Na2InBS4 (I-4)

This crystal was built from Ag2InBS4 (I-4; itself a constructed crystal) by replacing Ag by Na.

HSE06: hybrid DFT (VASP), gave the structure
r2SCAN: meta-GGA DFT (VASP), relaxed for itself
RPA@r2SCAN: random-phase approximation (VASP), at the HSE06 geometry

Computing times, on virtual CPUs of a shared Intel Xeon server
Method | k-points | One run
HSE06 (VASP) | 3×3×3 | 5.9 min on 8 CPUs
r2SCAN (VASP) | 9×9×9 | 5 min on 4 CPUs
DD-RSH-CAM (VASP) | 5×5×5 | 20 min on 16 CPUs
RPA@r2SCAN (VASP) | n/a | 1.7 h on 16 CPUs
One run is the wall time to compute the 8-atom cell from scratch, at fixed geometry with those k-points, plus any analysis of its bands, orbitals and charges, which differs between methods. One run of DD-RSH-CAM (VASP) leaves out the run for its permittivity. Semilocal runs correct the energies, forces and stresses of HSE06 (VASP) for a coarse k-mesh, and a single run's time leaves them out. The RPA's time for a cell covers about twenty starts of its program, on the primitive cell and several k-meshes, which count as one run.

The cell's proportions changed by 31% as it relaxed. The formation energy's elemental references include the S8 molecule. The RPA's numerical error is about 5 meV per atom in a crystal with a clear gap and 15 in one without, or at times three times that, so it doesn't resolve smaller differences. The HSE06 k-mesh is coarse, which can put its gap about 0.05 eV off.

Property | Method and value
Band gap (eV) | HSE06 gives 3.69, r2SCAN gives 3.11
Formation energy (eV/atom) | HSE06 gives −0.861, r2SCAN gives −0.948, RPA@r2SCAN gives −1.030
Volume per atom (Å³) | HSE06 gives 21.53, r2SCAN gives 21.44
Harmonic-mean electron mass (m_e) | r2SCAN gives 0.351
Harmonic-mean hole mass (m_e) | r2SCAN gives 0.63

In HSE06 the gap is direct; the valence edge is mainly S p; the conduction edge is mainly S s, In s and S p.

At 0 K, the machine-learned potential PET-OMAD-S finds a vibration that is very soft or unstable.

The crystal is tetragonal (I-4). Its primitive cell in extended XYZ format, in Å:
8
Lattice="-3.096 3.096 4.492 3.096 -3.096 4.492 3.096 3.096 -4.492" pbc="T T T"
B 0 3.096 2.246
S 1.839 -1.079 5.739
S 2.017 1.257 -1.247
S 1.257 4.175 1.247
S 1.079 1.839 3.245
Na 0 0 0
Na 3.096 0 2.246
In 0 0 4.492

Na has 4 S at 2.68 to 2.91 Å; In has 4 S at 2.47 Å; B has 4 S at 1.93 Å.